Relaxed structures from a DFT study of amorphous Mo3Al; melt-quenched

They can include metastable forms, forms that only their symmetry keeps from distorting, and reference structures, such as a clean host or a free molecule. Many lattices were held, and may come from another functional. Learned potentials proposed many of the starting structures, and made any amorphous part.

A cell of the glass (35 Al and 105 Mo atoms), relaxed in PBEsol with its volume free:
140
Lattice="12.9276 0 0 0 12.9276 0 0 0 12.9276" pbc="T T T"
Al 11.076 7.611 0.046
Mo 12.154 10.207 0.005
Al 2.508 12.334 0.052
Mo 11.496 2.092 0.183
Mo 0.853 6.676 0.22
Al 8.368 8.448 0.239
Mo 5.631 8.32 0.323
Mo 1.363 1.852 0.384
Al 3.902 1.793 0.566
Al 5.31 3.945 0.835
Mo 8.924 1.02 0.948
Al 8.34 3.765 1.029
Mo 6.792 6.218 1.005
Mo 4.24 10.486 0.962
Al 0.336 4.203 1.214
Al 0.111 12.63 1.206
Al 3.882 6.125 1.386
Mo 9.286 10.992 1.406
Mo 9.264 6.233 1.629
Al 5.151 12.876 1.735
Mo 0.066 8.428 1.902
Al 6.688 10.276 2.148
Mo 11.736 6.065 2.249
Mo 2.753 8.417 2.162
Mo 10.821 3.472 2.364
Mo 2.611 3.739 2.396
Mo 10.433 8.674 2.406
Mo 6.654 2.187 2.543
Mo 1.663 10.821 2.494
Mo 2.57 0.45 2.576
Mo 10.71 0.392 2.613
Mo 0.227 1.95 2.63
Al 11.72 10.838 2.612
Mo 7.553 12.685 2.689
Al 1.464 6.221 2.879
Mo 5.265 8.199 2.915
Mo 5.349 4.827 3.291
Mo 7.999 8.458 3.289
Mo 8.286 4.635 3.533
Mo 4.443 10.93 3.483
Mo 9.001 2.137 3.559
Al 4.317 2.391 3.595
Mo 9.204 11.116 3.935
Mo 0.235 4.21 4.02
Mo 12.829 12.676 3.994
Mo 3.79 6.447 4.259
Mo 9.469 6.816 4.288
Mo 12.134 7.074 4.427
Mo 0.372 9.532 4.354
Mo 4.809 0.126 4.662
Al 11.583 2.145 4.709
Mo 6.759 6.374 4.744
Al 3.062 9.184 4.708
Mo 2.031 1.713 4.815
Mo 10.69 4.657 4.919
Mo 6.789 10.949 4.944
Mo 2.213 11.781 4.929
Al 6.65 3.36 5.043
Mo 2.7 4.225 4.995
Al 10.584 9.259 5.108
Al 7.631 0.605 5.272
Mo 1.658 7.197 5.474
Mo 5.591 8.583 5.497
Mo 10.389 0.162 5.688
Mo 9.115 2.755 6.106
Mo 8.181 8.496 6.128
Mo 4.454 2.313 6.299
Mo 12.312 11.118 6.351
Mo 0.275 0.619 6.543
Mo 0.27 3.271 6.549
Mo 5.159 5.26 6.466
Mo 4.526 10.676 6.513
Mo 8.235 5.276 6.642
Mo 12.901 5.743 6.621
Mo 9.07 11.262 6.564
Mo 10.311 6.969 6.724
Al 12.538 8.456 6.657
Mo 3.17 12.867 6.93
Mo 1.87 9.946 6.97
Mo 3.602 7.863 7.113
Al 5.973 12.894 7.164
Mo 6.754 2.698 7.468
Al 2.568 5.126 7.47
Mo 11.038 2.046 7.623
Al 10.834 4.555 7.574
Mo 6.403 7.122 7.675
Mo 7.048 10.168 7.744
Mo 2.283 2.314 7.838
Mo 10.357 9.488 7.996
Al 8.617 0.641 8.056
Mo 1.335 7.347 8.337
Mo 11.235 12.388 8.311
Al 4.677 3.761 8.612
Mo 1.103 12.423 8.691
Mo 11.713 7.096 8.844
Al 8.861 3.214 8.859
Mo 0.035 9.799 8.87
Mo 4.325 1.135 9.009
Mo 0.297 4.503 8.983
Mo 8.277 8.061 9.088
Mo 5.18 9.055 9.054
Al 3.553 11.359 9.111
Mo 6.816 5.114 9.188
Mo 0.104 1.759 9.292
Al 9.403 5.777 9.251
Mo 4.21 6.394 9.277
Mo 9.002 11.155 9.373
Mo 6.119 11.807 9.619
Mo 6.731 1.94 9.925
Mo 2.679 8.803 9.926
Mo 2.543 3.743 10.009
Mo 10.452 0.942 10.201
Mo 11.043 3.77 10.178
Mo 11.63 11.072 10.516
Mo 10.324 8.683 10.637
Al 1.826 6.149 10.691
Mo 7.103 9.696 10.842
Mo 1.489 11.092 10.831
Mo 6.539 7.055 10.916
Mo 2.52 1.332 10.984
Al 12.007 6.025 11.099
Mo 0.242 8.374 11.149
Al 8.084 0.057 11.177
Mo 4.797 2.853 11.236
Mo 4.383 10.271 11.434
Mo 0.135 0.269 11.47
Al 0.305 3.503 11.515
Mo 4.885 12.832 11.609
Al 9.105 2.715 11.659
Al 6.964 4.335 11.719
Mo 4.624 5.582 11.661
Mo 9.039 5.974 11.817
Mo 9.292 10.674 11.901
Mo 3.327 7.725 12.178
Mo 2.699 4.129 12.649
Al 10.822 12.558 12.702
Mo 6.713 11.504 12.833
Mo 6.651 1.711 12.897
Mo 10.942 4.701 12.919
Mo 1.854 9.611 12.858

A cell of the glass (35 Al and 105 Mo atoms), relaxed in PBEsol with its volume free:
140
Lattice="12.9247 0 0 0 12.9247 0 0 0 12.9247" pbc="T T T"
Mo 1.159 5.18 0.249
Mo 3.566 12.527 0.226
Mo 6.333 0.152 0.322
Mo 8.919 4.363 0.29
Mo 5.933 7.383 0.334
Mo 8.86 7.595 0.315
Mo 11.73 11.254 0.344
Mo 9.393 12.648 0.492
Mo 0.101 2.861 0.895
Mo 11.03 5.995 1.01
Mo 7.641 1.86 1.132
Mo 4.194 5.504 1.129
Mo 1.608 10.04 1.118
Mo 5.063 10.553 1.144
Mo 4.46 2.091 1.174
Al 0.346 7.546 1.204
Al 9.425 10.081 1.272
Mo 10.629 3.041 1.698
Mo 3.709 8.535 1.838
Mo 1.836 0.602 1.898
Mo 7.512 5.965 1.89
Al 11.466 0.549 2.048
Al 2.412 3.624 1.963
Mo 7.051 8.962 2.181
Al 11.871 9.461 2.321
Al 7.518 11.765 2.352
Mo 2.183 6.392 2.627
Al 4.595 12.694 2.585
Mo 0.333 11.664 2.728
Mo 5.704 3.77 2.789
Mo 12.764 4.851 2.789
Mo 9.677 7.893 2.781
Al 8.335 3.524 2.887
Mo 5.276 6.812 3.134
Mo 0.242 2.033 3.341
Mo 10.283 11.524 3.307
Mo 9.163 0.934 3.387
Al 10.095 5.281 3.375
Mo 6.395 1.285 3.501
Al 3.05 10.798 3.452
Mo 1.257 8.838 3.565
Mo 3.452 1.972 3.693
Mo 12.116 7.138 3.768
Mo 3.718 5.071 4.049
Mo 5.797 10.663 4.194
Mo 8.718 9.946 4.349
Mo 10.622 2.77 4.363
Mo 7.07 8 4.426
Al 7.054 5.306 4.617
Mo 3.478 8.184 4.641
Mo 1.544 3.654 4.686
Mo 11.734 0.069 4.832
Mo 1.844 0.351 4.792
Mo 11.589 9.425 4.955
Al 1.32 6.305 5.15
Mo 7.641 12.309 5.093
Al 4.515 0.049 5.22
Mo 7.69 2.679 5.198
Al 0.709 11.033 5.217
Mo 4.962 3.09 5.344
Mo 9.695 7.078 5.26
Mo 11.673 4.946 5.545
Mo 12.633 2.055 6.118
Mo 4.985 6.499 6.069
Al 5.501 9.085 6.24
Mo 3.176 10.771 6.243
Al 10.059 11.476 6.206
Al 1.154 8.769 6.266
Mo 9.582 1.333 6.391
Mo 9.033 4.512 6.431
Mo 2.504 2.101 6.624
Al 3.277 4.62 6.6
Mo 6.462 1.206 6.681
Mo 7.564 7.09 6.793
Mo 12.157 7.059 6.899
Mo 7.893 9.888 6.909
Mo 10.157 8.782 6.991
Mo 0.603 4.395 7.09
Mo 6.273 4.51 7.108
Al 5.8 11.519 7.076
Al 1.043 12.733 7.369
Mo 3.422 8.462 7.556
Al 12.257 10.468 7.565
Mo 10.761 3.206 7.742
Mo 1.94 6.519 7.766
Mo 8.159 12.491 7.948
Al 3.71 12.901 7.901
Al 4.703 2.578 7.995
Mo 11.307 0.179 8.116
Mo 10.084 6.102 8.132
Mo 7.628 2.789 8.29
Mo 0.493 2.287 8.536
Al 4.481 5.985 8.623
Mo 5.896 8.216 8.824
Mo 9.864 10.803 8.89
Mo 2.559 4.124 9.031
Al 0.638 8.289 9.032
Al 8.646 8.302 8.993
Mo 7.329 5.882 9.096
Al 4.395 10.495 9.147
Mo 1.769 10.701 9.177
Mo 6.071 0.526 9.423
Mo 9.245 1.314 9.411
Mo 12.101 5.04 9.393
Mo 7.069 10.444 9.618
Mo 2.934 1.92 9.742
Al 11.125 8.267 9.718
Mo 5.579 3.812 10.043
Mo 3.126 8.223 9.995
Al 9.338 4.032 10.069
Mo 0.511 0.34 10.153
Mo 11.521 2.292 10.196
Mo 12.325 10.621 10.29
Mo 3.108 12.538 10.487
Al 1.902 6.013 10.58
Al 10.712 12.559 10.888
Mo 8.022 12.437 11.038
Mo 0.822 3.451 11.05
Mo 4.902 6.263 11.145
Mo 9.777 6.468 11.063
Al 7.423 8.078 11.102
Mo 7.366 2.436 11.316
Al 5.424 11.637 11.334
Mo 9.539 10.126 11.416
Al 4.81 1.617 11.538
Mo 5.112 9.026 11.531
Mo 0.722 8.909 11.62
Mo 7.404 5.445 11.675
Mo 12.522 6.564 11.669
Mo 3.103 10.223 11.796
Mo 3.387 4.002 11.93
Al 11.336 4.209 12.03
Mo 9.682 1.889 12.1
Mo 1.013 11.799 12.173
Mo 2.139 1.633 12.315
Mo 12.214 1.025 12.499
Mo 2.733 7.348 12.709
Mo 11.189 8.62 12.684
Mo 7.279 10.284 12.741
Mo 5.902 3.933 12.922

A cell of the glass (35 Al and 105 Mo atoms), relaxed in PBEsol with its volume free:
140
Lattice="12.9244 0 0 0 12.9244 0 0 0 12.9244" pbc="T T T"
Mo 8.928 4.418 0.201
Mo 1.095 5.143 0.164
Mo 5.928 7.28 0.33
Mo 8.819 7.57 0.305
Mo 11.692 11.156 0.262
Mo 3.583 12.542 0.336
Mo 9.281 12.571 0.516
Mo 7.537 1.918 0.702
Mo 12.836 2.741 0.657
Mo 6.213 12.864 0.864
Mo 10.96 6.064 1.029
Mo 4.131 5.443 1.135
Al 0.333 7.503 1.169
Mo 1.535 9.989 1.164
Mo 4.439 2.062 1.256
Al 9.418 10.022 1.256
Mo 5.036 10.567 1.344
Mo 10.59 3.152 1.702
Al 2.251 3.526 1.849
Mo 3.678 8.481 1.772
Mo 1.729 0.653 1.855
Mo 7.471 5.936 1.892
Al 11.355 0.568 1.969
Mo 7.016 8.905 2.226
Al 11.867 9.422 2.322
Al 7.633 11.537 2.547
Mo 2.134 6.309 2.587
Al 8.204 3.4 2.712
Mo 12.666 4.803 2.695
Mo 0.298 11.671 2.677
Mo 5.64 3.782 2.775
Mo 9.633 7.895 2.806
Al 4.296 12.722 2.843
Mo 5.212 6.798 3.142
Mo 9.05 0.892 3.23
Mo 0.129 2.051 3.262
Mo 10.295 11.438 3.286
Mo 6.446 1.144 3.4
Al 9.949 5.243 3.4
Mo 1.212 8.737 3.548
Al 3.038 10.613 3.489
Mo 3.401 2.108 3.729
Mo 12.061 7.084 3.746
Mo 3.656 5.066 4.035
Mo 10.546 2.723 4.285
Mo 5.753 10.793 4.33
Mo 6.993 8.034 4.451
Mo 8.725 9.89 4.487
Mo 1.44 3.681 4.582
Al 7.04 5.323 4.604
Mo 1.815 0.356 4.699
Mo 3.441 8.097 4.704
Mo 11.684 0.047 4.776
Mo 11.602 9.382 4.952
Mo 7.711 2.705 5.135
Al 1.278 6.312 5.119
Al 0.709 11.011 5.16
Mo 7.774 12.317 5.168
Mo 5.112 3.101 5.296
Mo 9.675 7.063 5.25
Al 4.496 0.275 5.386
Mo 11.665 4.915 5.496
Mo 12.633 2.036 6.061
Mo 4.959 6.519 6.079
Mo 9.651 1.312 6.345
Al 1.208 8.782 6.274
Al 5.487 9.125 6.288
Mo 3.184 10.857 6.258
Al 10.128 11.444 6.26
Mo 9.041 4.535 6.381
Al 3.305 4.535 6.534
Mo 2.404 2.052 6.642
Mo 6.643 1.208 6.691
Mo 7.566 7.133 6.809
Mo 12.162 7.081 6.879
Mo 10.15 8.785 6.993
Mo 7.883 9.932 7.009
Mo 0.606 4.42 7.055
Mo 6.253 4.528 7.125
Al 5.806 11.592 7.127
Al 0.958 12.686 7.285
Al 12.294 10.392 7.635
Mo 10.826 3.19 7.691
Mo 2.033 6.525 7.667
Mo 3.436 8.584 7.651
Al 4.709 2.461 7.854
Al 3.569 12.851 7.998
Mo 10.148 6.131 8.088
Mo 8.245 12.518 8.051
Mo 11.316 0.177 8.161
Mo 7.716 2.864 8.239
Mo 0.523 2.26 8.511
Al 4.486 6.046 8.62
Mo 5.911 8.31 8.844
Mo 2.61 4.078 8.946
Mo 9.887 10.75 8.888
Al 0.707 8.226 9.033
Al 8.682 8.289 9.026
Mo 7.36 5.867 9.055
Mo 1.818 10.728 9.22
Mo 12.194 5.068 9.343
Al 4.468 10.546 9.269
Mo 6.105 0.524 9.399
Mo 9.367 1.458 9.422
Al 11.186 8.405 9.729
Mo 7.147 10.515 9.731
Mo 3.101 1.945 9.809
Mo 5.444 3.793 9.943
Al 9.543 4.152 9.969
Mo 0.666 0.328 10.121
Mo 3.157 8.232 10.054
Mo 11.628 2.283 10.283
Mo 12.352 10.834 10.365
Al 1.965 5.966 10.51
Mo 3.237 12.571 10.573
Al 10.401 12.486 10.92
Mo 0.89 3.461 10.982
Mo 9.812 6.571 11.014
Mo 7.526 2.751 11.051
Mo 4.877 6.224 11.148
Al 7.394 8.1 11.099
Mo 7.757 0.047 11.339
Mo 9.445 9.96 11.397
Al 5.478 11.694 11.504
Mo 7.466 5.496 11.567
Mo 12.601 6.67 11.579
Mo 0.719 9 11.587
Mo 5.125 9.025 11.646
Al 5.127 1.553 11.681
Mo 3.455 3.993 11.919
Mo 3.156 10.208 11.895
Al 11.381 4.381 11.967
Mo 9.924 1.958 12.186
Mo 1.192 11.738 12.194
Mo 2.197 1.655 12.312
Mo 12.328 0.567 12.446
Mo 2.701 7.322 12.665
Mo 11.198 8.625 12.691
Mo 7.261 10.258 12.793
Mo 5.94 4.006 12.89

A cell of the glass (35 Al and 105 Mo atoms), relaxed in PBEsol with its volume free:
140
Lattice="12.9261 0 0 0 12.9261 0 0 0 12.9261" pbc="T T T"
Al 8.69 4.868 0.421
Mo 0.738 9.676 0.499
Mo 8.322 1.216 0.655
Al 5.936 10.282 0.664
Mo 12.895 2.911 0.752
Mo 11.209 5.233 0.92
Mo 0.728 5.872 0.908
Al 3.486 6.125 0.973
Mo 7.326 7.772 0.965
Mo 3.393 10.081 1.004
Al 5.456 1.504 1.248
Mo 2.56 1.573 1.171
Mo 6.159 5.634 1.19
Al 11.899 7.945 1.262
Mo 12.39 0.701 1.83
Mo 10.236 2.443 1.843
Mo 12.261 11.056 1.848
Mo 4.568 3.755 2.039
Mo 7.991 9.959 2.052
Mo 9.696 12.203 2.086
Al 1.746 12.238 2.235
Mo 6.957 12.353 2.227
Al 7.372 3.344 2.279
Mo 9.324 6.976 2.332
Mo 1.786 7.727 2.287
Mo 4.891 8.146 2.287
Mo 4.372 12.265 2.345
Mo 2.075 4.095 2.472
Al 10.367 9.415 2.638
Mo 12.315 4.055 3.239
Mo 9.654 4.455 3.272
Mo 1.069 1.79 3.447
Mo 6.781 5.913 3.396
Mo 11.597 6.693 3.421
Mo 2.441 10.037 3.372
Mo 4.042 5.939 3.52
Mo 3.626 1.589 3.595
Mo 5.227 10.24 3.645
Mo 8.859 1.37 3.765
Mo 6.246 1.451 3.774
Mo 12.852 9.281 3.756
Mo 7.767 8.746 4.132
Mo 1.102 6.125 4.182
Mo 10.606 11.597 4.158
Al 11.502 1.343 4.37
Mo 7.875 11.624 4.486
Mo 0.205 12.131 4.48
Al 2.898 12.252 4.733
Mo 5.185 3.701 4.843
Mo 2.443 3.722 4.939
Mo 2.736 8.069 4.92
Mo 7.691 3.648 5.045
Al 8.819 6.307 4.976
Al 5.411 7.882 4.997
Mo 10.255 8.486 5.039
Mo 5.459 12.453 5.2
Mo 10.133 3.225 5.576
Mo 12.794 3.456 5.641
Mo 11.316 5.689 5.715
Mo 12.855 7.921 5.92
Mo 1.339 1.06 6.08
Al 6.275 5.671 6.123
Mo 3.431 5.878 6.095
Mo 3.874 10.103 6.141
Mo 1.419 10.417 6.078
Al 11.756 10.402 6.073
Mo 7.612 1.006 6.195
Mo 4.274 1.688 6.237
Al 6.463 10.072 6.305
Mo 9.053 10.376 6.287
Mo 10.283 0.012 6.49
Al 0.85 5.609 6.775
Mo 7.673 7.774 6.997
Mo 8.705 5.056 7.262
Mo 11.984 1.952 7.431
Mo 2.267 3.214 7.387
Mo 6.701 2.981 7.495
Mo 2.007 8.129 7.547
Mo 10.484 8.063 7.514
Mo 3.106 12.584 7.478
Mo 4.841 7.55 7.614
Mo 0.084 12.124 7.713
Mo 4.555 4.449 7.829
Al 5.815 12.908 7.878
Mo 10.876 4.697 8.036
Al 9.276 2.134 8.096
Mo 12.755 9.398 8.284
Al 10.667 10.83 8.345
Al 8.477 12.379 8.371
Al 4.957 10.383 8.568
Al 6.732 5.829 8.678
Mo 2.478 6.005 8.718
Mo 8.305 9.557 8.769
Mo 2.242 10.504 8.82
Mo 4.153 1.892 8.968
Al 0.423 4.293 8.961
Mo 12.363 6.711 8.953
Mo 0.943 1.852 9.141
Mo 11.189 0.262 9.379
Mo 8.974 6.872 9.503
Mo 6.36 8.31 9.694
Mo 11.149 2.893 9.869
Mo 3.482 8.427 9.913
Al 6.697 1.354 9.964
Mo 8.453 3.923 9.969
Al 1.321 12.523 10.025
Mo 5.8 3.811 10.075
Mo 4.202 12.621 10.109
Mo 2.943 3.855 10.24
Mo 4.649 6.198 10.157
Al 10.749 8.711 10.263
Mo 6.891 11.465 10.318
Mo 0.862 8.421 10.356
Al 9.625 11.208 10.639
Mo 12.37 10.844 10.686
Mo 9.065 0.986 11.03
Mo 10.39 5.353 10.98
Al 1.872 6.008 11.247
Mo 7.237 6.084 11.339
Mo 4.774 10.292 11.275
Al 2.161 10.497 11.431
Mo 12.344 1.303 11.452
Mo 0.042 4.084 11.507
Mo 1.989 1.564 11.582
Mo 8.005 9.062 11.553
Mo 4.532 1.991 11.752
Mo 12.31 7.004 11.82
Al 4.789 4.645 12.237
Mo 10.321 2.915 12.309
Mo 6.962 3.014 12.337
Mo 6.236 12.882 12.304
Mo 5.259 7.871 12.357
Mo 9.676 7.302 12.509
Al 2.543 8.103 12.495
Al 0.669 12.323 12.735
Al 3.59 12.475 12.703
Al 10.828 12.569 12.668
Mo 2.413 3.851 12.838
Mo 10.609 9.861 12.81
Al 8.345 11.462 12.806
